Relaxed structures from a DFT study of these cases:
- the sublimation Ga2(C7H8NO)2(Me)4(s) → Ga2(C7H8NO)2(Me)4(g) (C7H8NO has SMILES CC([O-])c1ccccn1); molecular crystal, 2 formula units per primitive cell
- the sublimation 1/2 Ga2(C7H8NO)2(Me)4(s) → GaC9H14NO(g) (C7H8NO has SMILES CC([O-])c1ccccn1); molecular crystal, 2 formula units per primitive cell
- solid Ga2(C7H8NO)2(Me)4 (C7H8NO has SMILES CC([O-])c1ccccn1); molecular crystal, 2 formula units per primitive cell
- gaseous Ga2(C7H8NO)2(Me)4 (C7H8NO has SMILES CC([O-])c1ccccn1); 2 formula units per primitive cell
- gaseous GaC9H14NO, the monomer of Ga2(C7H8NO)2(Me)4 (C7H8NO has SMILES CC([O-])c1ccccn1); 2 formula units per primitive cell

They can include metastable forms, forms that only their symmetry keeps from distorting, and reference structures, such as a clean host or a free molecule. Many lattices were held, and may come from another functional.

The crystal (GaC9H14NO), relaxed in rev-vdW-DF2 with the lattice free:
{"group": "P2/c", "cell": {"a": 8.035, "b": 8.522, "c": 15.613, "beta": 114.98}, "sites": [["C", "4g", 0.1425, 0.4023, 0.6339], ["C", "4g", 0.2138, 0.301, 0.4321], ["C", "4g", 0.2302, 0.0053, 0.1322], ["C", "4g", 0.2567, 0.3485, 0.3586], ["C", "4g", 0.2679, 0.0677, 0.8686], ["C", "4g", 0.3423, 0.2326, 0.8662], ["C", "4g", 0.4242, 0.324, 0.0354], ["C", "4g", 0.4413, 0.3612, 0.3755], ["C", "4g", 0.4784, 0.2777, 0.965], ["Ga", "4g", 0.3074, 0.2186, 0.6533], ["H", "4g", 0.0373, 0.4099, 0.5604], ["H", "4g", 0.0711, 0.3931, 0.6805], ["H", "4g", 0.0713, 0.2899, 0.4225], ["H", "4g", 0.1156, 0.029, 0.1514], ["H", "4g", 0.1483, 0.3765, 0.2893], ["H", "4g", 0.1657, 0.0348, 0.7978], ["H", "4g", 0.1855, 0.038, 0.0574], ["H", "4g", 0.2026, 0.0623, 0.918], ["H", "4g", 0.2209, 0.4869, 0.1506], ["H", "4g", 0.2267, 0.3175, 0.8439], ["H", "4g", 0.2783, 0.3329, 0.0193], ["H", "4g", 0.3464, 0.0812, 0.1757], ["H", "4g", 0.3813, 0.0178, 0.3911], ["H", "4g", 0.4791, 0.4026, 0.3199], ["N", "4g", 0.3441, 0.2673, 0.5185], ["O", "4g", 0.427, 0.2415, 0.8038]]}

A free molecule (18 C, 2 Ga, 28 H, 2 N and 2 O atoms), relaxed in rev-vdW-DF2:
52
pbc="F F F"
H 2.549 -5.281 3.325
H -4.212 3.32 -4.083
H 3.568 -5.405 1.024
H -5.367 3.283 -1.845
H 1.199 -3.262 3.94
H -1.853 2.491 -4.238
H 3.156 -3.503 -0.565
H -4.104 2.385 0.132
H 1.662 -0.745 4.274
H 0.945 0.719 3.538
H 2.484 0.07 2.905
H 0.442 3.225 -3.314
H 1.678 2.373 -2.341
H 0.512 3.462 -1.539
H -0.248 -1.344 2.763
H -0.192 0.825 -2.964
H -0.508 -2.478 -1.175
H 0.971 -2.859 -2.093
H -0.108 -1.556 -2.645
H 3.159 0.987 -0.241
H 3.89 -0.569 -0.719
H 3.157 0.485 -1.952
H -3.554 -0.186 0.915
H -2.316 -1.302 1.539
H -2.544 -1.121 -0.218
H 0.084 2.836 1.721
H -0.972 2.091 2.949
H -1.665 3.193 1.734
C 2.408 -4.469 2.609
C -3.694 2.952 -3.196
C 2.974 -4.544 1.332
C -4.341 2.932 -1.956
C 1.659 -3.35 2.953
C -2.385 2.493 -3.284
C 2.75 -3.493 0.451
C -3.645 2.438 -0.859
C 1.489 -2.329 2.011
C -1.75 2.021 -2.13
N 2.024 -2.416 0.787
N -2.382 1.993 -0.95
O 0.5 -0.323 1.133
O -0.011 0.9 -0.91
C 1.504 -0.203 3.328
C 0.638 2.729 -2.351
C 0.724 -1.05 2.307
C -0.309 1.538 -2.118
C 0.32 -2.038 -1.753
C 3.057 0.123 -0.916
C -2.539 -0.578 0.74
C -0.914 2.403 1.894
Ga 1.302 -0.741 -0.615
Ga -1.188 0.875 0.667

A free molecule (18 C, 2 Ga, 28 H, 2 N and 2 O atoms), relaxed in rev-vdW-DF2:
52
pbc="F F F"
H 2.543 -5.282 3.334
H -4.187 3.349 -4.09
H 3.573 -5.402 1.038
H -5.345 3.319 -1.853
H 1.182 -3.267 3.943
H -1.835 2.501 -4.242
H 3.161 -3.502 -0.553
H -4.093 2.407 0.124
H 1.619 -0.763 4.288
H 0.906 0.704 3.553
H 2.455 0.065 2.936
H 0.459 3.205 -3.333
H 1.692 2.348 -2.36
H 0.54 3.454 -1.56
H -0.271 -1.356 2.749
H -0.193 0.811 -2.962
H -0.51 -2.48 -1.173
H 0.97 -2.86 -2.09
H -0.109 -1.557 -2.642
H 3.161 0.984 -0.242
H 3.89 -0.578 -0.705
H 3.165 0.469 -1.949
H -2.324 -1.302 1.524
H -2.548 -1.113 -0.232
H -3.556 -0.178 0.902
H -1.662 3.196 1.729
H 0.085 2.829 1.733
H -0.989 2.088 2.949
C 2.402 -4.47 2.617
C -3.674 2.976 -3.202
C 2.974 -4.543 1.344
C -4.322 2.959 -1.963
C 1.647 -3.353 2.958
C -2.368 2.506 -3.289
C 2.751 -3.493 0.462
C -3.632 2.458 -0.866
C 1.478 -2.333 2.014
C -1.739 2.027 -2.134
N 2.019 -2.418 0.793
N -2.372 2.003 -0.955
O 0.497 -0.324 1.135
O -0.004 0.903 -0.909
C 1.471 -0.214 3.344
C 0.656 2.713 -2.367
C 0.707 -1.057 2.308
C -0.302 1.533 -2.121
C 0.319 -2.039 -1.75
C 3.06 0.115 -0.911
C -2.542 -0.573 0.728
C -0.917 2.402 1.895
Ga 1.302 -0.744 -0.611
Ga -1.188 0.877 0.663

A free molecule (9 C, 1 Ga, 14 H, 1 N and 1 O atoms), relaxed in rev-vdW-DF2:
26
pbc="F F F"
H -0.336 -3.838 1.834
H -0.6 -3.954 -0.668
H -0.057 -1.598 2.919
H -0.581 -1.806 -1.969
H 1.702 0.319 2.914
H 1.575 2.058 2.51
H 2.174 0.904 1.287
H -0.667 0.964 2.475
H -2.852 1.347 -1.347
H -2.126 0.981 -2.941
H -2.135 2.647 -2.33
H 2.281 1.069 -1.381
H 1.503 0.879 -2.977
H 1.703 2.497 -2.272
O -0.307 1.851 0.657
C -0.326 -2.928 1.232
C -0.473 -2.999 -0.158
C -0.17 -1.686 1.837
C -0.464 -1.817 -0.882
C -0.168 -0.532 1.047
N -0.319 -0.618 -0.287
C 1.461 1.039 2.115
C 0.016 0.878 1.597
C -2.027 1.594 -2.031
C 1.479 1.446 -2.033
Ga -0.286 1.304 -1.149
